Relaxed crystal structures

ScWP (Pnma), relaxed in r2SCAN:
{"group": "Pnma", "cell": {"a": 6.842, "b": 3.48, "c": 7.957}, "sites": [["Sc", "4c", 0.0362, 0.25, 0.6643], ["W", "4c", 0.1368, 0.25, 0.0588], ["P", "4c", 0.7639, 0.25, 0.1438]]}

WRuSi (Pnma), relaxed in r2SCAN:
{"group": "Pnma", "cell": {"a": 6.259, "b": 3.733, "c": 7.121}, "sites": [["W", "4c", 0.0226, 0.25, 0.6714], ["Ru", "4c", 0.1483, 0.25, 0.062], ["Si", "4c", 0.7704, 0.25, 0.1256]]}

WSe2 (Pnma), relaxed in r2SCAN:
{"group": "Pnma", "cell": {"a": 5.923, "b": 3.309, "c": 13.815}, "sites": [["W", "4c", 0.1886, 0.25, 0.9937], ["Se", "4c", 0.9154, 0.25, 0.1357], ["Se", "4c", 0.5779, 0.25, 0.8998]]}

WO2 (Pnma), relaxed in r2SCAN:
{"group": "Pnma", "cell": {"a": 9.411, "b": 2.926, "c": 4.753}, "sites": [["W", "4c", 0.114, 0.25, 1.025], ["O", "4c", 0.7838, 0.25, 0.1912], ["O", "4c", 0.9536, 0.25, 0.7196]]}

WO2 (P21/c), no spin, relaxed in r2SCAN:
{"group": "P2_1/c", "cell": {"a": 2.953, "b": 4.759, "c": 9.451, "beta": 93.02}, "sites": [["W", "4e", 0.2206, 0.0142, 0.1155], ["O", "4e", 0.2408, 0.2008, 0.7845], ["O", "4e", 0.2931, 0.7308, 0.9537]]}

WAsBr (Pnma), relaxed in PBEsol:
{"group": "Pnma", "cell": {"a": 5.997, "b": 3.199, "c": 13.806}, "sites": [["W", "4c", 0.1788, 0.25, 0.9941], ["As", "4c", 0.9358, 0.25, 0.1434], ["Br", "4c", 0.571, 0.25, 0.8974]]}

WS2 (Pnma), relaxed in r2SCAN:
{"group": "Pnma", "cell": {"a": 5.707, "b": 3.243, "c": 12.563}, "sites": [["W", "4c", 0.1966, 0.25, 0.9945], ["S", "4c", 0.9106, 0.25, 0.1366], ["S", "4c", 0.5839, 0.25, 0.8974]]}

WSi2 (Pnma), relaxed in r2SCAN:
{"group": "Pnma", "cell": {"a": 6.067, "b": 3.341, "c": 8.351}, "sites": [["W", "4c", 0.2505, 0.25, 0.174], ["Si", "4c", 0.0686, 0.25, 0.8789], ["Si", "4c", 0.1334, 0.25, 0.463]]}
